Relaxed structures: Fm-3m Ca(111) on Fm-3m HfB12(111)

7 cells of Ca(111) on 4 of HfB12(111), with [12-3] along [10-1]; the film is strained by +0.2% and +0.2% in the plane and +0.0% along its normal. The learned potential PET-MAD placed the film on the substrate, for up to three pairs of terminations. DFT then relaxed up to 6 Å on each side of the interface, with the rest of the substrate held and the rest of the film rigid, and the same atoms of each slab alone.

The interface (B144Ca28Hf12), relaxed in r2SCAN+rVV10:
184
Lattice="10.4137 0 0 -5.2068 9.0185 0 0 0 36" pbc="T T F"
B 2.607 0.581 6.5
B 7.814 0.581 6.5
B 1.802 1.966 6.503
B 3.405 1.969 6.501
B 7.009 1.966 6.503
B 8.612 1.969 6.501
B 0.004 5.09 6.5
B 5.211 5.09 6.5
B -0.801 6.475 6.503
B 0.801 6.478 6.501
B 4.406 6.475 6.503
B 6.008 6.478 6.501
Hf 5.2 0.007 7.389
Hf 10.407 0.007 7.389
Hf 2.597 4.516 7.389
Hf 7.804 4.516 7.389
B -0.868 2.506 7.753
B 0.868 2.508 7.751
B 4.339 2.506 7.753
B 6.075 2.508 7.751
B 0.001 4.012 7.752
B 5.208 4.012 7.752
B -3.472 7.016 7.753
B -1.735 7.017 7.751
B 1.735 7.016 7.753
B 3.471 7.017 7.751
B -2.602 8.521 7.752
B 2.605 8.521 7.752
B 1.719 0.025 9.218
B 3.486 0.025 9.22
B 6.925 0.025 9.218
B 8.693 0.025 9.22
B 0.879 1.478 9.217
B 4.325 1.479 9.219
B 6.086 1.478 9.217
B 9.532 1.479 9.219
B 1.763 3.007 9.219
B 3.441 3.008 9.22
B 6.97 3.007 9.219
B 8.648 3.008 9.22
B -0.885 4.534 9.218
B 0.883 4.534 9.22
B 4.322 4.534 9.218
B 6.09 4.534 9.22
B -1.724 5.987 9.217
B 1.722 5.988 9.219
B 3.482 5.987 9.217
B 6.929 5.988 9.219
B -0.84 7.517 9.219
B 0.838 7.517 9.22
B 4.367 7.517 9.219
B 6.045 7.517 9.22
B 0.001 1.986 10.665
B 5.207 1.986 10.665
B -0.883 3.517 10.666
B 0.884 3.517 10.667
B 4.324 3.517 10.666
B 6.091 3.517 10.667
B -2.603 6.496 10.665
B 2.604 6.496 10.665
B -3.487 8.026 10.666
B -1.72 8.026 10.667
B 1.72 8.026 10.666
B 3.487 8.026 10.667
Hf 2.603 1.503 11.342
Hf 7.81 1.503 11.342
Hf 0 6.012 11.342
Hf 5.207 6.012 11.342
B 0 1.021 12.024
B 5.207 1.021 12.024
B -1.719 3.999 12.024
B 1.719 3.999 12.024
B 3.487 3.999 12.024
B 6.926 3.999 12.024
B -2.603 5.53 12.024
B 2.603 5.53 12.024
B -4.323 8.508 12.024
B -0.884 8.508 12.024
B 0.884 8.508 12.024
B 4.323 8.508 12.024
B 1.768 0 13.468
B 3.439 0 13.468
B 6.975 0 13.468
B 8.646 0 13.468
B -0.884 1.531 13.468
B 0.884 1.531 13.468
B 4.323 1.531 13.468
B 6.091 1.531 13.468
B -1.719 2.978 13.468
B 1.719 2.978 13.468
B 3.487 2.978 13.468
B 6.926 2.978 13.468
B -0.835 4.509 13.468
B 0.835 4.509 13.468
B 4.372 4.509 13.468
B 6.042 4.509 13.468
B -3.488 6.04 13.468
B -1.719 6.04 13.468
B 1.719 6.04 13.468
B 3.487 6.04 13.468
B -4.323 7.487 13.468
B -0.884 7.487 13.468
B 0.884 7.487 13.468
B 4.323 7.487 13.468
B 4.321 0.529 14.917
B 0.869 0.553 14.932
B 2.635 3.529 14.857
B -1.692 4.956 14.929
B 1.743 5.037 14.852
B 6.916 4.967 14.917
B 3.476 5.057 14.868
B -0.013 7.999 14.923
B 5.244 7.997 14.937
B 6.095 0.51 14.954
B 9.498 0.487 14.959
B 7.805 3.439 14.955
Hf -0.133 2.874 15.721
Hf -2.589 7.652 15.698
Hf 5.264 2.898 15.824
Hf 2.55 7.628 15.847
B 2.64 2.574 16.188
B 5.956 5.355 16.236
B 0.959 5.584 16.175
B 4.24 5.584 16.223
B 1.69 1.113 16.312
B 3.478 1.053 16.264
B -0.728 5.329 16.291
B -0.025 7.013 16.288
B 5.284 7.003 16.317
B 6.887 0.982 16.408
B 8.682 0.97 16.395
B 7.8 2.522 16.407
B 1.637 3.004 17.526
B 0.698 4.509 17.488
B -1.789 6.051 17.544
B 6.894 6.078 17.522
B 4.327 4.532 17.635
B 3.414 0.006 17.673
B 3.43 3.047 17.673
B 1.697 6.027 17.681
B 3.407 6.033 17.688
B -0.947 7.549 17.683
B 1.712 0.024 17.753
B 0.83 1.501 17.83
B 4.262 1.539 17.807
B 6.039 4.528 17.784
B -0.963 4.563 17.847
B -4.34 7.545 17.772
B 0.776 7.482 17.848
B 4.333 7.501 17.82
B 5.984 1.5 17.93
B 9.526 1.518 17.932
B 6.891 3.052 17.935
B 1.657 8.996 17.947
B 3.44 8.985 17.919
B 8.629 3.039 17.973
Ca 0.459 3.322 19.703
Ca 4.798 3.316 19.73
Ca 2.524 7.11 19.739
Ca -2.665 5.362 19.802
Ca -4.715 8.745 19.95
Ca -0.67 8.773 19.897
Ca 7.768 1.542 19.998
Ca 3.221 2.427 23.164
Ca 0.279 5.13 23.16
Ca 4.091 6.337 23.182
Ca -0.468 1.235 23.316
Ca 6.979 3.736 23.268
Ca -2.672 7.629 23.285
Ca 1.094 8.936 23.295
Ca 1.781 0.782 26.47
Ca 5.5 2.07 26.47
Ca -1.195 3.359 26.47
Ca 2.524 4.647 26.47
Ca 6.244 5.935 26.47
Ca -0.451 7.224 26.47
Ca 3.268 8.512 26.47
Ca 4.009 0.359 29.61
Ca 7.728 1.647 29.61
Ca 1.034 2.936 29.61
Ca 4.753 4.224 29.61
Ca -1.942 5.512 29.61
Ca 1.778 6.801 29.61
Ca 5.497 8.089 29.61

The strained slab of Fm-3m Ca(111) alone (Ca28), relaxed in r2SCAN+rVV10:
28
Lattice="10.4137 0 0 -5.2068 9.0185 0 0 0 23.04" pbc="T T F"
Ca 3.969 0.264 6.797
Ca 7.687 1.552 6.796
Ca 0.994 2.84 6.801
Ca 4.713 4.129 6.793
Ca -1.982 5.417 6.799
Ca 1.736 6.705 6.796
Ca 5.455 7.995 6.8
Ca -0.498 1.128 9.918
Ca 3.222 2.414 9.916
Ca 6.938 3.705 9.914
Ca 0.245 4.991 9.918
Ca 3.965 6.278 9.916
Ca -2.728 7.57 9.919
Ca 0.992 8.854 9.916
Ca 1.729 0.696 13.106
Ca 5.448 1.984 13.106
Ca -1.247 3.272 13.106
Ca 2.472 4.561 13.106
Ca 6.192 5.849 13.106
Ca -0.503 7.137 13.106
Ca 3.216 8.426 13.106
Ca 3.957 0.273 16.247
Ca 7.676 1.561 16.247
Ca 0.982 2.849 16.247
Ca 4.701 4.138 16.247
Ca -1.994 5.426 16.247
Ca 1.726 6.715 16.247
Ca 5.445 8.003 16.247

The interface (B144Ca28Hf12), relaxed in r2SCAN+rVV10:
184
Lattice="10.4137 0 0 -5.2068 9.0185 0 0 0 38.4" pbc="T T F"
B 0.519 1.277 7.691
B 5.726 1.277 7.691
B -1.231 4.288 7.68
B 3.976 4.288 7.68
B -2.084 5.786 7.691
B 3.122 5.786 7.691
B -3.834 8.797 7.68
B 1.373 8.797 7.68
B 4.021 1.313 7.98
B 9.228 1.313 7.98
B 3.189 2.789 8.005
B 8.396 2.789 8.005
B 0.443 4.391 8.045
B 5.65 4.391 8.045
B 1.418 5.822 7.98
B 6.625 5.822 7.98
B 0.586 7.298 8.005
B 5.793 7.298 8.005
B -2.161 8.9 8.045
B 3.046 8.9 8.045
B 1.444 2.669 8.066
B 6.651 2.669 8.066
B -1.16 7.178 8.066
B 4.047 7.178 8.066
B 0.035 1.965 9.309
B 5.242 1.965 9.309
B -0.87 3.58 9.313
B 4.337 3.58 9.313
B -2.569 6.474 9.309
B 2.638 6.474 9.309
B -3.473 8.089 9.313
B 1.734 8.089 9.313
B 0.853 3.489 9.448
B 6.06 3.489 9.448
B -1.751 7.998 9.448
B 3.456 7.998 9.448
Hf 2.595 1.493 10.209
Hf 7.802 1.493 10.209
Hf -0.009 6.002 10.209
Hf 5.198 6.002 10.209
B 0 1.025 10.727
B 5.207 1.025 10.727
B -1.711 4.015 10.728
B 3.496 4.015 10.728
B -2.603 5.534 10.727
B 2.604 5.534 10.727
B -4.315 8.524 10.728
B 0.892 8.524 10.728
B 1.728 3.997 10.767
B 6.935 3.997 10.767
B -0.875 8.507 10.767
B 4.332 8.507 10.767
B 1.768 0 12.192
B 3.439 0 12.192
B 6.975 0 12.192
B 8.646 0 12.192
B -0.884 1.531 12.192
B 0.884 1.531 12.192
B 4.323 1.531 12.192
B 6.091 1.531 12.192
B -1.719 2.978 12.192
B 1.719 2.978 12.192
B 3.487 2.978 12.192
B 6.926 2.978 12.192
B -0.835 4.509 12.192
B 0.835 4.509 12.192
B 4.372 4.509 12.192
B 6.042 4.509 12.192
B -3.488 6.04 12.192
B -1.719 6.04 12.192
B 1.719 6.04 12.192
B 3.487 6.04 12.192
B -4.323 7.487 12.192
B -0.884 7.487 12.192
B 0.884 7.487 12.192
B 4.323 7.487 12.192
B 0.884 0.51 13.636
B 4.323 0.51 13.636
B 6.091 0.51 13.636
B 9.53 0.51 13.636
B 2.603 3.488 13.636
B 7.81 3.488 13.636
B -1.719 5.02 13.636
B 1.719 5.02 13.636
B 3.487 5.02 13.636
B 6.926 5.02 13.636
B 0 7.998 13.636
B 5.207 7.998 13.636
Hf 0 3.006 14.318
Hf 5.207 3.006 14.318
Hf -2.603 7.515 14.318
Hf 2.603 7.515 14.318
B 1.735 0.996 14.974
B 3.496 0.97 14.993
B 6.925 0.983 15.023
B 8.682 1 14.986
B 2.614 2.502 14.976
B 7.816 2.522 15.021
B -0.894 5.504 15.037
B 0.87 5.509 14.988
B 4.342 5.505 14.978
B 6.114 5.503 14.995
B -0.002 7.034 15.034
B 5.213 7.014 14.974
B -0.832 1.486 16.424
B 0.835 1.49 16.402
B 4.358 1.51 16.425
B 1.725 3.024 16.408
B 3.485 3.023 16.397
B 0.893 4.469 16.405
B 4.325 4.478 16.393
B 6.073 4.479 16.423
B 1.776 5.999 16.415
B 3.442 6 16.414
B -4.315 7.525 16.393
B 4.325 7.537 16.401
B -3.475 8.982 16.39
B 3.492 8.983 16.414
B 6.042 1.499 16.484
B -1.733 3.031 16.497
B 6.923 3.022 16.484
B -0.888 4.484 16.5
B -3.449 6.004 16.472
B -1.762 6.005 16.54
B -0.884 7.526 16.525
B 0.87 7.533 16.507
B -1.725 8.992 16.46
B 1.704 8.993 16.499
B 2.535 0.512 17.918
B 3.421 2.049 17.9
B 1.545 2.091 17.929
B 5.133 5.023 17.897
B 4.16 6.626 17.936
B 6.024 6.557 17.922
B 7.883 0.328 17.979
B 6.974 1.976 17.985
B 8.854 2.014 17.977
B 0.104 4.833 17.97
B -0.81 6.478 18.035
B 1.063 6.498 17.976
Hf -5.039 8.906 18.241
Hf 2.798 4.387 18.272
Hf 5.01 0.194 18.395
Hf 7.528 4.568 18.407
B -0.059 2.047 18.97
B -0.862 3.497 19.024
B 0.796 3.48 18.953
B 2.57 6.574 18.965
B 3.393 8.032 18.974
B 1.731 8.001 19.056
B 4.333 2.52 19.232
B 5.183 4.002 19.231
B -3.391 7.006 19.222
B -2.559 8.427 19.21
B 6.044 2.515 19.266
B -1.653 6.968 19.435
Ca 8.19 1.274 20.508
Ca 0.593 5.629 20.52
Ca 1.961 1.738 20.597
Ca 4.625 6.467 20.655
Ca -2.606 5.464 21.569
Ca -0.648 8.564 21.554
Ca 5.106 3.088 21.744
Ca 2.707 7.75 24.247
Ca -3.843 8.946 24.238
Ca 2.068 3.825 24.302
Ca 8.651 2.607 24.366
Ca 5.711 5.228 24.724
Ca -0.855 6.394 24.71
Ca 4.998 1.253 24.825
Ca 9.48 0.4 27.759
Ca 2.786 1.689 27.759
Ca 6.505 2.977 27.759
Ca -0.19 4.266 27.759
Ca 3.53 5.554 27.759
Ca -3.165 6.842 27.759
Ca 0.554 8.131 27.759
Ca 7.242 0.831 30.899
Ca 0.547 2.119 30.899
Ca 4.266 3.407 30.899
Ca -2.428 4.696 30.899
Ca 1.291 5.984 30.899
Ca 5.01 7.272 30.899
Ca -1.685 8.561 30.899
